Relaxed structures: P21/c NdPO4(001) on P42/mnm SnO2(110)

1 cell of NdPO4(001) on 2 of SnO2(110), with [100] along [001]; the film is strained by +0.3% and −3.2% in the plane and +1.4% along its normal. The learned potential PET-MAD placed the film on the substrate, for up to three pairs of terminations. DFT then relaxed up to 6 Å on each side of the interface, with the rest of the substrate held and the rest of the film rigid, and the same atoms of each slab alone.

The interface (12 Nd, 96 O, 12 P and 24 Sn atoms), relaxed in r2SCAN+rVV10:
144
Lattice="6.4097 0 0 0 6.7203 0 0 0 53.76" pbc="T T F"
O 3.204 0 6.741
O 6.409 0 6.741
O 1.602 2.111 7.914
O 4.807 2.111 7.914
O 1.602 4.6 7.911
O 4.806 4.6 7.911
Sn 1.602 6.716 7.906
Sn 4.807 6.716 7.906
Sn 3.204 3.356 8.176
Sn 6.409 3.356 8.176
O 0.001 6.716 9.354
O 3.206 6.716 9.354
O -0.001 3.359 10.169
O 3.204 3.359 10.169
O 1.603 1.313 11.447
O 4.807 1.313 11.447
O 1.602 5.403 11.448
O 4.807 5.403 11.448
Sn 0 6.718 11.4
Sn 3.205 6.718 11.4
Sn 1.602 3.358 11.489
Sn 4.807 3.358 11.489
O 0 3.36 12.746
O 3.205 3.36 12.746
O 0 0 13.494
O 3.205 0 13.494
Sn 1.602 0 14.8
Sn 4.807 0 14.8
O 1.602 2.054 14.8
O 4.807 2.054 14.8
Sn 0 3.36 14.8
Sn 3.205 3.36 14.8
O 1.602 4.666 14.8
O 4.807 4.666 14.8
O 0 0 16.106
O 3.205 0 16.106
O 0 3.36 16.854
O 3.205 3.36 16.854
Sn 0 0 18.16
Sn 3.205 0 18.16
O 1.602 1.306 18.16
O 4.807 1.306 18.16
Sn 1.602 3.36 18.16
Sn 4.807 3.36 18.16
O 1.602 5.414 18.16
O 4.807 5.414 18.16
O 0 3.36 19.466
O 3.205 3.36 19.466
O 0 0 20.214
O 3.205 0 20.214
Sn 1.59 0.002 21.498
Sn 4.82 0.005 21.47
O 1.604 2.052 21.522
O 4.814 2.05 21.474
O 1.613 4.672 21.549
O 4.804 4.678 21.515
Sn 3.217 3.353 21.551
Sn 6.406 3.361 21.55
O 3.228 0.066 22.746
O 6.386 0.003 22.841
O 3.272 3.3 23.613
O 6.38 3.322 23.584
Sn 3.202 0.071 24.706
O 1.692 5.458 24.764
Sn 1.634 3.376 24.897
Sn 0.016 6.641 24.898
O 1.592 1.276 24.953
O 4.716 5.466 25.026
O 4.817 1.256 25.112
Sn 4.836 3.364 25.097
O 0.113 3.678 26.135
O 3.159 3.248 26.264
O 0.083 6.557 26.968
O 2.212 5.454 27.758
O 5.779 2.081 27.91
O 2.145 1.051 28.09
P 1.2 6.554 28.055
Nd 4.491 0.059 28.479
O 4.598 4.356 28.473
Nd 2.277 3.299 28.646
P 5.366 3.107 28.939
O 0.354 6.412 29.335
O 4.321 2.274 29.753
O 0.129 3.554 29.82
O 2.429 4.898 30.431
O 4.261 6.506 30.942
O 2.257 2.232 31.042
P 3.385 5.347 31.529
Nd 0.261 5.299 31.601
O 4.433 4.309 31.939
O 0.367 0.888 32.023
Nd 4.525 1.958 32.168
P 1.404 1.995 32.265
O 2.428 5.71 32.678
O 0.553 3.183 32.769
O 2.427 1.724 33.4
O 4.79 0.095 33.671
O 0.256 5.358 34.299
O 4.787 2.824 34.393
P 5.76 6.489 34.816
Nd 2.603 6.542 34.959
O 0.366 0.853 35.183
O 2.856 4.214 35.201
Nd 0.616 3.183 35.424
P 3.87 3.128 35.57
O 4.842 6.188 35.994
O 2.962 1.999 36.084
O 4.84 3.454 36.715
O 0.795 5.085 36.982
O 2.667 6.546 37.616
O 0.793 2.356 37.706
P 1.763 5.412 38.128
Nd 5.018 5.358 38.273
O 5.268 0.968 38.514
O 2.78 4.327 38.493
Nd 3.031 1.998 38.739
P 6.285 2.051 38.883
O 0.845 5.71 39.306
O 5.38 3.183 39.397
O 0.844 1.724 40.028
O 3.208 0.095 40.299
O 5.083 5.358 40.927
O 3.205 2.824 41.021
P 4.199 6.516 41.426
Nd 1.028 6.586 41.648
O 5.196 0.911 41.754
O 1.324 4.267 41.79
Nd 5.486 3.218 42.129
P 2.324 3.191 42.209
O 3.336 6.246 42.652
O 1.428 2.065 42.791
O 3.292 3.599 43.32
O 5.855 5.18 43.651
O 5.482 2.314 44.489
O 1.285 6.637 44.465
P 0.315 5.503 44.892
Nd 3.626 5.448 44.955
O 1.292 4.37 45.253
Nd 1.42 2.082 45.499
O 3.684 0.992 45.755
P 4.716 2.166 45.84
O 5.798 5.852 46.019
O 3.766 3.355 46.116
O 5.836 2.006 46.858

The strained slab of P21/c NdPO4(001) alone (12 Nd, 48 O and 12 P atoms), relaxed in r2SCAN+rVV10:
72
Lattice="6.4097 0 0 0 6.7203 0 0 0 33.6" pbc="T T F"
O 6.044 0.002 6.987
O 6.204 2.897 7.684
O 1.715 5.322 7.666
P 0.776 6.51 7.979
O 1.831 0.947 8.103
Nd 4.079 6.572 8.322
O 4.222 4.293 8.455
Nd 1.91 3.229 8.772
P 5.244 3.189 8.8
O 4.29 2.03 9.212
O 0.002 6.337 9.325
O 6.111 3.511 10.05
O 2.229 5.026 10.364
O 4.087 6.598 10.89
O 2.19 2.376 11.001
P 3.207 5.448 11.464
Nd 0.054 5.426 11.564
O 0.279 1.022 11.921
O 4.226 4.383 11.872
Nd 4.47 2.066 12.048
P 1.299 2.128 12.218
O 2.301 5.829 12.624
O 0.426 3.301 12.716
O 2.3 1.843 13.346
O 4.664 0.214 13.617
O 0.129 5.476 14.246
O 4.661 2.942 14.339
P 5.633 6.607 14.762
Nd 2.476 6.66 14.905
O 0.24 0.971 15.129
O 2.729 4.332 15.148
Nd 0.489 3.302 15.37
P 3.743 3.247 15.516
O 4.715 6.307 15.94
O 2.836 2.117 16.031
O 4.713 3.572 16.661
O 0.668 5.203 16.928
O 2.54 6.664 17.562
O 0.666 2.474 17.652
P 1.636 5.53 18.074
Nd 4.891 5.477 18.219
O 2.653 4.446 18.439
O 5.141 1.087 18.46
Nd 2.904 2.116 18.686
P 6.158 2.169 18.829
O 5.253 3.301 19.344
O 0.719 5.829 19.252
O 0.717 1.843 19.974
O 3.081 0.214 20.245
O 4.956 5.476 20.874
O 3.078 2.942 20.967
P 4.072 6.634 21.373
Nd 0.901 6.704 21.595
O 5.069 1.029 21.701
O 1.198 4.386 21.736
Nd 5.359 3.336 22.075
P 2.197 3.309 22.155
O 3.209 6.364 22.598
O 1.301 2.183 22.737
O 3.166 3.718 23.266
O 5.728 5.298 23.597
O 1.158 0.035 24.412
O 5.355 2.432 24.436
P 0.188 5.622 24.838
Nd 3.499 5.566 24.901
O 1.165 4.489 25.2
Nd 1.293 2.201 25.446
O 3.557 1.111 25.702
P 4.589 2.284 25.786
O 5.671 5.971 25.965
O 3.639 3.474 26.062
O 5.709 2.124 26.805
